Relaxed surfaces of PbTe (Fm-3m)

Miller indices refer to the conventional cell with roughly a = 6.6 Å. A slab's termination, or an adsorbate's site, needn't be the most stable one. Unless it was free, the lattice is the bulk crystal's, which may come from another functional.

A (100) slab (5 Pb and 5 Te atoms), relaxed in r2SCAN:
10
Lattice="4.6218 0 0 0 4.6218 0 0 0 27.4923" pbc="T T F"
Te 2.311 2.311 7.236
Pb 0 0 7.412
Pb 2.311 2.311 10.372
Te 0 0 10.471
Pb 0 0 13.746
Te 2.311 2.311 13.746
Te 0 0 17.021
Pb 2.311 2.311 17.12
Pb 0 0 20.08
Te 2.311 2.311 20.256

A (110) slab (14 Pb and 14 Te atoms), relaxed in r2SCAN:
28
Lattice="6.5362 0 0 0 9.2435 0 0 0 30.5962" pbc="T T F"
Te 3.268 -0.001 7.212
Pb 0 0.021 7.479
Pb 3.268 2.096 9.482
Te 0 2.291 9.486
Te 0 6.928 9.453
Pb 3.268 7.15 9.472
Pb 0 9.199 11.68
Te 3.268 4.619 11.85
Te 3.268 9.24 11.762
Pb 0 4.686 11.878
Te 0 2.31 14.124
Pb 3.268 6.824 14.142
Te 0 6.929 14.138
Pb 3.268 2.415 14.171
Pb 0 4.518 16.425
Te 3.268 0.004 16.459
Pb 0 0.108 16.455
Te 3.268 4.622 16.472
Pb 3.268 2.246 18.719
Te 0 2.314 18.746
Te 0 6.936 18.834
Pb 3.268 6.978 18.916
Te 3.268 0.005 21.143
Te 3.268 4.642 21.11
Pb 0 4.836 21.114
Pb 0 9.026 21.124
Pb 3.268 6.912 23.117
Te 0 6.933 23.385

A (210) slab (11 Pb and 11 Te atoms), relaxed in r2SCAN:
22
Lattice="6.5362 0 0 -3.2681 7.3077 0 0 0 29.0353" pbc="T T F"
Te 3.268 4.35 7.199
Pb 0 4.452 7.453
Te 0 7.25 8.627
Pb 3.268 7.026 8.702
Pb 3.268 2.969 9.962
Te 0 2.941 10.101
Pb 0 5.858 11.517
Te 3.268 5.842 11.562
Te 3.268 1.464 13.072
Pb 0 1.465 13.155
Te 0 4.385 14.518
Pb 3.268 4.385 14.518
Pb 0 7.304 15.88
Te 3.268 7.305 15.963
Pb 0 2.911 17.518
Te 3.268 2.928 17.473
Te 0 5.829 18.934
Pb 3.268 5.8 19.074
Pb 3.268 1.743 20.333
Te 0 1.52 20.408
Pb 0 4.317 21.583
Te 3.268 4.419 21.837

A (311) slab (16 Pb and 16 Te atoms), relaxed in r2SCAN:
32
Lattice="8.0051 0 0 2.6684 8.85 0 0 0 30.1858" pbc="T T F"
Pb 2.892 8.806 7.535
Te 2.647 1.605 8.154
Te 3.987 6.086 8.196
Pb 6.408 7.728 9.224
Pb 5.332 3.317 9.396
Te 6.71 0.439 10.133
Te 7.986 4.849 10.129
Pb 1.331 2.117 10.939
Pb 2.667 6.403 11.089
Te 4.045 3.624 12.115
Te 5.349 8.054 12.115
Pb 6.747 5.271 12.99
Pb 5.367 0.748 13.28
Te 8.021 2.408 14.112
Te 9.375 6.835 14.112
Pb 3.975 8.457 15.003
Pb 2.696 4.014 15.183
Te 3.986 1.213 16.074
Te 5.301 5.635 16.074
Pb 6.641 2.873 16.906
Pb 7.929 7.199 17.196
Te 9.327 4.417 18.071
Te 10.631 8.847 18.071
Pb 4.004 6.068 19.097
Pb 2.671 1.504 19.247
Te 5.297 3.181 20.053
Te 6.69 7.621 20.057
Pb 6.675 0.303 20.79
Pb 8.268 4.742 20.962
Te 1.355 2.015 22.031
Te 2.684 6.384 21.99
Pb 3.779 3.665 22.65
